Relaxed point defects in CaSe (P63/mmc)

Each is one defect in a periodic cell, named by the atoms that it adds and removes. Nearby atoms may have rearranged, and its site needn't be the most stable one. Unless it was free, the lattice is the bulk crystal's, which may come from another functional.

One interstitial Ca atom (Ca25Se24, charge +1, atomic moments summing to 0.4 μB), relaxed in r2SCAN:
49
Lattice="8.2619 0 -7.1648 -4.131 7.1551 -7.1648 4.131 7.1551 7.1648" pbc="T T T"
Ca 4.015 7.07 -10.706
Se 6.195 8.344 -9.1
Se 4.102 4.749 -8.958
Se 2.1 8.382 -8.983
Ca 0.356 6.971 -7.27
Ca 6.136 3.596 -7.181
Ca 4.205 7.164 -7.187
Ca 8.22 7.215 -7.194
Ca 6.164 10.671 -7.202
Ca -2.068 8.364 -6.021
Se 2.155 5.919 -5.358
Se 6.212 5.974 -5.402
Se 4.147 9.524 -5.402
Se 8.251 9.547 -5.402
Se 0.169 9.61 -5.353
Se 6.109 13.062 -5.359
Se 4.121 2.369 -5.347
Se 8.087 2.432 -5.345
Se -2.078 5.814 -5.345
Ca 2.078 3.563 -3.576
Ca 6.147 3.637 -3.569
Ca 10.315 3.696 -3.588
Ca 0.123 7.107 -3.554
Ca 4.165 7.176 -3.596
Ca 8.224 7.171 -3.595
Ca 2.139 10.746 -3.578
Ca 6.194 10.69 -3.602
Ca 10.305 10.66 -3.57
Se -0.046 4.776 -1.816
Se 4.154 4.818 -1.804
Se 8.268 4.796 -1.802
Se 2.089 8.334 -1.793
Se 10.273 8.341 -1.809
Se 6.194 8.35 -1.795
Se 0.008 11.88 -1.826
Se 4.163 11.882 -1.801
Se 2.064 1.196 -1.64
Ca 2.063 3.978 -0.083
Ca 12.043 6.942 -0.107
Ca 6.251 3.621 -0.018
Ca 4.167 7.207 0.007
Ca 8.196 7.152 0.007
Ca 2.07 10.674 -0.024
Ca 6.229 10.672 0.012
Se 6.192 5.979 1.818
Se 2.06 6.077 1.804
Se 4.146 9.552 1.816
Ca 4.144 7.165 3.575
Ca 8.245 7.156 3.58

Se in place of one Ca atom (Ca23Se25, charge -2), relaxed in r2SCAN:
48
Lattice="8.2619 0 -7.1648 -4.131 7.1551 -7.1648 4.131 7.1551 7.1648" pbc="T T T"
Ca 4.147 7.14 -10.929
Se 2.066 8.31 -8.951
Se 4.085 4.749 -8.934
Se 6.17 8.301 -8.944
Ca 4.112 7.141 -7.213
Ca -0.182 7.155 -7.178
Ca 6.212 10.738 -7.184
Ca 6.197 3.457 -7.121
Ca 8.243 7.113 -7.134
Ca 2.028 10.709 -7.143
Se 6.13 5.947 -5.366
Se 2.039 6.043 -5.431
Se -0.034 9.513 -5.384
Se 4.112 9.512 -5.371
Se 8.217 9.494 -5.379
Se 6.225 13.012 -5.393
Se 4.075 2.37 -5.348
Se 8.156 2.529 -5.156
Se -1.949 5.817 -5.159
Ca 1.97 3.819 -3.679
Ca 4.317 14.119 -3.68
Ca 10.281 3.572 -3.563
Ca 8.215 7.119 -3.575
Ca 4.108 7.168 -3.556
Ca 2.017 10.685 -3.579
Ca 6.19 10.695 -3.583
Ca 6.107 3.58 -3.511
Ca -0.03 7.163 -3.547
Ca 10.283 10.658 -3.531
Se 2.447 1.41 -2.367
Se -0.031 11.736 -1.866
Se 6.14 8.324 -1.757
Se 10.137 8.358 -1.838
Se 4.08 11.893 -1.775
Se -0.028 4.725 -1.733
Se 4.073 4.813 -1.744
Se 8.211 4.761 -1.737
Se 2.051 8.316 -1.747
Se 1.193 0.71 -0.51
Ca 1.958 3.447 0.03
Ca 8.295 7.119 0.014
Ca 6.157 10.708 -0.004
Ca 1.984 10.798 0.043
Ca 4.101 7.138 0.116
Se 6.181 5.922 1.824
Se 2.046 5.951 1.839
Se 4.1 9.528 1.817
Ca 4.124 7.14 3.924

Ca in place of one Se atom (Ca25Se23, charge +2), loosely relaxed in r2SCAN:
48
Lattice="8.2619 0 -7.1648 -4.131 7.1551 -7.1648 4.131 7.1551 7.1648" pbc="T T T"
Ca 4.118 7.246 -10.777
Ca 6.178 3.59 -10.746
Se 4.042 4.831 -9.024
Se 2.027 8.302 -8.934
Se 6.206 8.299 -8.927
Ca 5.806 3.458 -7.325
Ca 4.087 7.152 -7.179
Ca 2.169 10.711 -7.182
Ca 6.216 10.746 -7.163
Ca 0.007 7.073 -7.148
Se 4.01 2.302 -5.388
Se 6.137 5.89 -5.383
Se 0.121 9.458 -5.364
Se 4.172 9.53 -5.406
Se 8.265 9.543 -5.375
Se 6.204 13.14 -5.416
Ca 8.26 4.165 -5.349
Se 2.073 5.916 -5.341
Se -2.069 5.979 -5.332
Ca 1.959 3.555 -3.569
Ca 4.102 7.195 -3.582
Ca 8.242 7.257 -3.553
Ca 2.148 10.716 -3.58
Ca 6.19 10.742 -3.605
Ca 4.119 14.226 -3.602
Ca 5.822 3.417 -3.462
Ca 0.018 7.072 -3.545
Ca -1.661 10.61 -3.419
Se 8.275 4.641 -2.09
Se 2.104 1.15 -1.816
Se 4.124 4.845 -1.792
Se 2.065 8.343 -1.785
Se 6.192 8.345 -1.798
Se 10.316 8.297 -1.818
Se 4.132 11.894 -1.792
Se 0.086 11.988 -1.719
Se -0.013 4.644 -1.503
Ca 2.423 3.423 -0.118
Ca 0.018 0.097 0.033
Ca 8.24 7.072 -0.038
Ca 4.16 7.193 -0.001
Ca 0.017 7.252 -0.028
Ca 2.073 10.742 0.02
Ca 6.114 10.715 -0.001
Se 2.125 5.886 1.8
Se 6.19 5.91 1.756
Se 4.086 9.521 1.822
Ca 4.176 7.151 3.596

Ca in place of one Se atom (Ca25Se23, charge +4), loosely relaxed in r2SCAN:
48
Lattice="8.2619 0 -7.1648 -4.131 7.1551 -7.1648 4.131 7.1551 7.1648" pbc="T T T"
Ca 4.098 7.007 -10.669
Se 3.977 4.775 -9.01
Se 2.033 8.33 -8.992
Se 6.188 8.29 -8.991
Ca 5.704 3.521 -7.348
Ca 0.017 7.067 -7.165
Ca 4.048 7.169 -7.179
Ca 2.181 10.725 -7.201
Ca 6.229 10.711 -7.166
Se 4.063 2.306 -5.367
Ca 8.262 4.31 -5.374
Se 6.099 5.889 -5.39
Se 0.07 9.462 -5.38
Se 4.167 9.537 -5.446
Se 8.263 9.544 -5.374
Se 6.228 13.177 -5.43
Se 2.065 5.916 -5.328
Se -2.094 6.017 -5.316
Ca 0.025 7.121 -3.581
Ca 4.088 7.245 -3.586
Ca 2.18 10.715 -3.595
Ca 6.15 10.71 -3.612
Ca 10.292 10.711 -3.578
Ca 4.109 14.222 -3.583
Ca 1.95 3.569 -3.549
Ca 8.258 7.278 -3.539
Ca 5.728 3.515 -3.424
Ca -1.574 10.671 -3.4
Se 8.279 4.507 -2.325
Se 2.096 1.178 -1.755
Se 4.128 4.946 -1.792
Se 2.045 8.34 -1.79
Se 6.213 8.343 -1.792
Se 10.335 8.288 -1.756
Se 4.131 11.891 -1.791
Se 0.146 11.931 -1.735
Se -0.014 4.506 -1.257
Ca 2.534 3.513 -0.156
Ca 0.036 14.164 -0.077
Ca 8.234 7.121 -0.001
Ca 4.175 7.244 0.005
Ca 0.001 7.278 -0.042
Ca 2.109 10.712 0.026
Ca 6.08 10.713 0.015
Se 6.201 5.912 1.745
Se 2.164 5.888 1.808
Se 4.09 9.54 1.864
Ca 4.216 7.169 3.595

Ca in place of one Se atom (Ca25Se23, charge +3, atomic moments summing to 0.2 μB), relaxed in r2SCAN:
48
Lattice="8.2619 0 -7.1648 -4.131 7.1551 -7.1648 4.131 7.1551 7.1648" pbc="T T T"
Ca 4.107 7.127 -10.734
Se 4.018 4.809 -9.022
Se 2.033 8.313 -8.962
Se 6.191 8.295 -8.959
Ca 5.761 3.486 -7.339
Ca 0.015 7.066 -7.155
Ca 4.066 7.157 -7.175
Ca 2.167 10.716 -7.186
Ca 6.215 10.732 -7.166
Se 4.039 2.298 -5.379
Ca 8.262 4.257 -5.373
Se 6.116 5.89 -5.386
Se 0.089 9.454 -5.368
Se 4.169 9.531 -5.424
Se 8.262 9.551 -5.374
Se 6.209 13.152 -5.423
Se 2.066 5.915 -5.333
Se -2.074 5.994 -5.322
Ca 1.964 3.56 -3.563
Ca 0.025 7.084 -3.551
Ca 4.092 7.214 -3.584
Ca 2.158 10.715 -3.588
Ca 6.169 10.73 -3.608
Ca 10.308 10.73 -3.58
Ca 4.115 14.22 -3.593
Ca 8.25 7.278 -3.546
Ca 5.792 3.461 -3.445
Ca -1.631 10.642 -3.406
Se 8.273 4.599 -2.189
Se 2.097 1.159 -1.785
Se 4.129 4.879 -1.794
Se 2.059 8.344 -1.786
Se 6.198 8.346 -1.795
Se 10.33 8.295 -1.788
Se 4.13 11.89 -1.791
Se 0.11 11.965 -1.722
Se -0.013 4.596 -1.393
Ca 2.47 3.463 -0.139
Ca 8.236 7.084 -0.031
Ca 4.168 7.211 0.001
Ca 0.01 7.278 -0.035
Ca 2.092 10.728 0.026
Ca 6.102 10.715 0.007
Ca 0.024 14.284 -0.012
Se 2.148 5.886 1.804
Se 6.199 5.913 1.75
Se 4.092 9.527 1.842
Ca 4.195 7.156 3.594

Ca in place of one Se atom (Ca25Se23, charge +1, atomic moments summing to 0.4 μB), relaxed in r2SCAN:
48
Lattice="8.2619 0 -7.1648 -4.131 7.1551 -7.1648 4.131 7.1551 7.1648" pbc="T T T"
Ca 4.122 7.28 -10.788
Ca 6.174 3.603 -10.721
Se 4.04 4.827 -9.012
Se 2.025 8.295 -8.941
Se 6.218 8.302 -8.929
Ca 5.799 3.442 -7.254
Ca 4.101 7.145 -7.182
Ca 2.17 10.711 -7.208
Ca 6.22 10.757 -7.189
Ca 8.272 0.132 -7.121
Ca 0.014 7.077 -7.143
Se 3.91 2.276 -5.385
Se 6.139 5.937 -5.38
Se 0.225 9.429 -5.367
Se 4.188 9.533 -5.412
Se 8.267 9.555 -5.375
Se 6.2 13.139 -5.415
Ca 8.264 4.154 -5.342
Se 2.076 5.907 -5.34
Se -2.071 5.981 -5.332
Ca 4.112 7.183 -3.585
Ca 8.243 7.246 -3.566
Ca 2.156 10.715 -3.583
Ca 6.198 10.75 -3.609
Ca 4.112 14.231 -3.606
Ca 5.807 3.405 -3.523
Ca 1.957 3.555 -3.545
Ca 0.025 7.061 -3.543
Ca -1.649 10.587 -3.489
Se 8.28 4.644 -2.077
Se 2.104 1.144 -1.809
Se 4.123 4.835 -1.791
Se 2.065 8.344 -1.783
Se 6.192 8.344 -1.802
Se 10.3 8.303 -1.816
Se 4.133 11.899 -1.793
Se 0.087 11.986 -1.732
Se -0.016 4.646 -1.516
Ca 2.437 3.408 -0.056
Ca 8.234 7.064 -0.041
Ca 0.016 7.239 -0.016
Ca 4.149 7.182 0
Ca 6.107 10.714 0.003
Ca 2.065 10.752 0.024
Se 2.127 5.932 1.797
Se 6.183 5.905 1.755
Se 4.069 9.529 1.828
Ca 4.162 7.146 3.602

Se in place of one Ca atom (Ca47Se49, charge +2), relaxed in r2SCAN:
96
Lattice="12.3929 7.1551 0 0 14.3101 0 0 0 14.3296" pbc="T T T"
Ca 2.087 3.613 0.005
Ca 0.003 7.153 0.004
Ca 4.133 7.152 0.004
Ca 8.219 7.151 0.004
Ca 2.092 10.691 0.006
Ca 6.2 10.729 0.004
Ca 10.31 10.769 0.005
Ca 4.177 14.307 0.005
Ca 8.264 14.307 0.004
Ca 10.305 17.845 0.005
Ca 6.197 17.884 0.004
Se 0.002 2.245 1.641
Se 1.948 13.183 1.642
Se 10.451 20.339 1.636
Se 2.061 5.942 1.8
Se 6.218 5.962 1.8
Se 0.002 9.534 1.789
Se 8.263 9.538 1.788
Se 4.123 9.551 1.801
Se 6.181 13.118 1.801
Se 10.337 13.098 1.8
Se 4.135 16.694 1.79
Se 8.276 16.707 1.801
Ca 2.115 3.571 3.599
Ca 0.003 7.136 3.592
Ca 4.134 7.151 3.597
Ca 8.243 7.197 3.599
Ca 2.04 10.688 3.6
Ca 6.186 10.738 3.592
Ca 10.282 10.725 3.599
Ca 0.003 14.308 3.598
Ca 8.266 14.307 3.596
Ca 4.156 14.353 3.6
Ca 10.358 17.844 3.6
Ca 6.213 17.893 3.592
Se 0.002 4.734 5.346
Se 4.104 11.939 5.345
Se 8.295 19.094 5.345
Se 4.14 4.764 5.381
Se 2.062 8.34 5.381
Se 10.337 8.34 5.361
Se 6.198 8.352 5.381
Se 0.002 11.931 5.361
Se 8.258 11.919 5.381
Se 2.061 15.496 5.361
Se 6.2 15.507 5.381
Se 10.336 15.496 5.381
Ca 2.067 3.573 7.167
Ca 0.002 7.153 7.168
Ca 4.133 7.152 7.168
Ca 8.267 7.152 7.167
Ca 2.067 10.731 7.166
Ca 6.2 10.729 7.168
Ca 10.331 10.728 7.166
Ca 0.002 14.307 7.165
Ca 4.131 14.308 7.167
Ca 8.265 14.307 7.168
Ca 6.199 17.885 7.168
Ca 10.331 17.886 7.167
Se 0.002 2.375 8.974
Se 2.061 5.965 8.955
Se 6.198 5.952 8.955
Se 4.141 9.54 8.955
Se 8.296 9.519 8.993
Se 0.003 9.575 8.993
Se 2.061 13.118 8.974
Se 6.2 13.107 8.955
Se 10.336 13.12 8.955
Se 4.102 16.674 8.992
Se 8.257 16.695 8.955
Se 10.336 20.273 8.974
Ca 2.039 3.619 10.735
Ca 8.24 7.106 10.736
Ca 0.002 7.171 10.744
Ca 4.132 7.152 10.739
Ca 2.121 10.733 10.736
Ca 6.214 10.721 10.744
Ca 10.358 10.775 10.736
Ca 0.002 14.309 10.729
Ca 4.156 14.262 10.736
Ca 8.264 14.308 10.739
Ca 6.182 17.875 10.744
Ca 10.276 17.887 10.734
Se 0.002 4.772 12.546
Se 4.118 4.751 12.536
Se 6.218 8.341 12.535
Se 2.06 8.364 12.536
Se 4.136 11.921 12.547
Se 8.278 11.907 12.535
Se 6.179 15.496 12.536
Se 10.337 15.52 12.536
Se 8.26 19.075 12.546
Se 10.456 8.271 12.698
Se 0.001 12.072 12.707
Se 1.94 15.427 12.702
Se 0.001 14.303 14.322

One Se vacancy (Ca48Se47, charge +2), relaxed in r2SCAN:
95
Lattice="12.3929 7.1551 0 0 14.3101 0 0 0 14.3296" pbc="T T T"
Se 4.058 2.398 1.791
Se 2.041 5.889 1.791
Se 6.202 5.963 1.791
Se 10.376 6.016 1.791
Se 4.13 9.537 1.792
Se 8.333 9.553 1.791
Se 10.349 13.045 1.791
Se 6.189 13.118 1.791
Se 2.015 13.169 1.791
Se 8.261 16.693 1.791
Se 12.392 16.685 1.791
Ca -0.001 7.151 3.585
Ca 4.157 7.174 3.591
Ca 8.262 7.153 3.586
Ca 2.069 10.695 3.591
Ca 6.163 10.743 3.591
Ca 4.129 14.308 3.586
Ca 8.233 14.329 3.591
Ca 6.228 17.898 3.591
Ca 10.321 17.85 3.591
Ca 2.261 3.688 3.709
Ca 10.131 10.843 3.709
Ca 12.392 21.236 3.71
Se 2.024 1.213 5.312
Se -0.001 4.722 5.312
Se 10.366 8.368 5.313
Se 4.19 4.802 5.415
Se 2.072 8.322 5.366
Se 6.211 8.363 5.366
Se -0.001 11.853 5.415
Se 4.106 11.927 5.367
Se 8.201 11.957 5.415
Se 6.179 15.518 5.367
Se 10.319 15.477 5.366
Se 8.284 19.083 5.367
Ca 2.066 3.576 7.189
Ca 4.146 7.17 7.179
Ca 8.268 7.157 7.161
Ca 2.07 10.707 7.179
Ca 6.172 10.736 7.179
Ca 10.323 10.731 7.189
Ca 4.121 14.312 7.161
Ca 8.244 14.324 7.179
Ca 12.392 14.298 7.161
Ca 6.218 17.891 7.179
Ca 10.32 17.861 7.179
Ca 12.391 21.459 7.189
Se 4.127 2.382 8.956
Se 2.062 5.958 8.956
Se 6.213 5.97 8.956
Se 10.327 5.962 8.956
Se 4.13 9.538 8.956
Se 8.263 9.538 8.956
Se 12.392 9.537 8.956
Se 2.063 13.117 8.956
Se 6.177 13.125 8.956
Se 10.328 13.113 8.956
Se 8.26 16.692 8.956
Se 12.392 16.671 8.956
Ca 2.066 3.576 10.723
Ca 4.146 7.17 10.733
Ca 2.07 10.707 10.733
Ca 6.172 10.736 10.733
Ca 10.323 10.731 10.723
Ca 8.243 14.324 10.733
Ca 6.218 17.891 10.733
Ca 10.32 17.861 10.733
Ca 12.391 21.459 10.723
Ca 8.269 7.157 10.751
Ca 4.122 14.312 10.75
Ca 12.391 14.298 10.751
Se 4.19 4.802 12.497
Se 2.071 8.322 12.545
Se 6.211 8.363 12.545
Se -0.001 11.853 12.497
Se 4.106 11.928 12.545
Se 8.201 11.957 12.497
Se 6.179 15.518 12.545
Se 10.318 15.477 12.546
Se 8.284 19.082 12.545
Se 2.025 1.213 12.6
Se 10.366 8.367 12.599
Se 12.391 11.877 12.6
Ca 2.261 3.688 14.203
Ca 10.13 10.842 14.203
Ca -0.001 14.081 14.203
Ca 4.158 7.174 14.321
Ca 8.262 7.153 14.326
Ca 2.069 10.695 14.321
Ca 6.163 10.743 14.321
Ca 4.129 14.308 14.326
Ca 8.233 14.329 14.321
Ca 12.392 14.306 14.327
Ca 6.228 17.898 14.321
Ca 10.322 17.851 14.321

One Ca vacancy (Ca47Se48, charge -2), relaxed in r2SCAN:
95
Lattice="12.3929 7.1551 0 0 14.3101 0 0 0 14.3296" pbc="T T T"
Ca 2.018 3.495 -0.001
Ca 6.196 3.577 0.001
Ca 0 7.155 0
Ca 4.131 7.155 0.001
Ca 10.375 10.649 0.002
Ca 6.197 10.732 0.001
Ca 2.018 10.815 -0.001
Ca 4.035 14.31 0.002
Ca 8.262 14.31 0
Ca 10.375 17.97 0.002
Se 4.131 2.387 1.806
Se 2.071 5.969 1.786
Se 6.189 5.963 1.786
Se 0.002 9.539 1.806
Se 4.134 9.533 1.786
Se 8.26 9.538 1.806
Se 6.207 13.118 1.786
Se 10.322 13.126 1.786
Se 8.257 16.685 1.786
Se 0.002 2.5 1.865
Se 10.227 5.906 1.865
Se 2.164 13.059 1.865
Ca 0 0 3.334
Ca 2.047 3.588 3.589
Ca 6.202 3.58 3.578
Ca 0 7.148 3.578
Ca 8.262 7.133 3.589
Ca 4.131 7.155 3.574
Ca 2.084 10.744 3.589
Ca 6.191 10.736 3.578
Ca 10.346 10.743 3.586
Ca 4.131 14.289 3.586
Ca 8.262 14.31 3.576
Ca 10.309 17.897 3.586
Se 4.135 4.773 5.378
Se 2.067 8.342 5.378
Se 6.192 8.349 5.378
Se 10.337 8.344 5.36
Se 4.146 11.918 5.404
Se 8.259 11.927 5.379
Se 12.392 11.941 5.404
Se 2.058 15.496 5.36
Se 6.2 15.503 5.379
Se 10.327 15.499 5.379
Se 8.248 19.07 5.404
Se 12.391 19.089 5.36
Ca 0 0 7.165
Ca 2.056 3.561 7.164
Ca 6.196 3.577 7.165
Ca 0 7.155 7.165
Ca 4.131 7.155 7.165
Ca 8.28 7.155 7.164
Ca 2.056 10.748 7.164
Ca 6.197 10.732 7.165
Ca 10.337 10.716 7.166
Ca 4.113 14.31 7.167
Ca 8.262 14.31 7.165
Ca 10.337 17.903 7.167
Se 4.145 2.394 8.927
Se 0.002 9.523 8.927
Se 8.247 9.547 8.927
Se 0.002 2.375 8.97
Se 2.066 5.966 8.951
Se 6.194 5.961 8.951
Se 10.335 5.968 8.97
Se 4.134 9.538 8.951
Se 2.057 13.121 8.971
Se 6.201 13.116 8.952
Se 10.327 13.122 8.952
Se 8.258 16.692 8.952
Ca 2.084 3.568 10.744
Ca 8.262 7.176 10.744
Ca 2.047 10.721 10.744
Ca 10.309 10.721 10.741
Ca 4.131 14.332 10.741
Ca 10.347 17.877 10.741
Ca 6.19 3.574 10.752
Ca 0 7.161 10.753
Ca 4.131 7.155 10.755
Ca 6.202 10.729 10.753
Ca 8.262 14.31 10.757
Ca 0.001 0 10.996
Se 4.136 4.78 12.545
Se 2.072 8.338 12.545
Se 6.186 8.347 12.545
Se 10.229 8.406 12.466
Se 4.133 11.926 12.525
Se 8.259 11.932 12.544
Se 12.391 11.926 12.525
Se 6.205 15.502 12.545
Se 10.322 15.496 12.544
Se 2.166 15.559 12.465
Se 12.391 18.965 12.466
Se 8.262 19.077 12.524
Ca 8.357 7.155 14.328
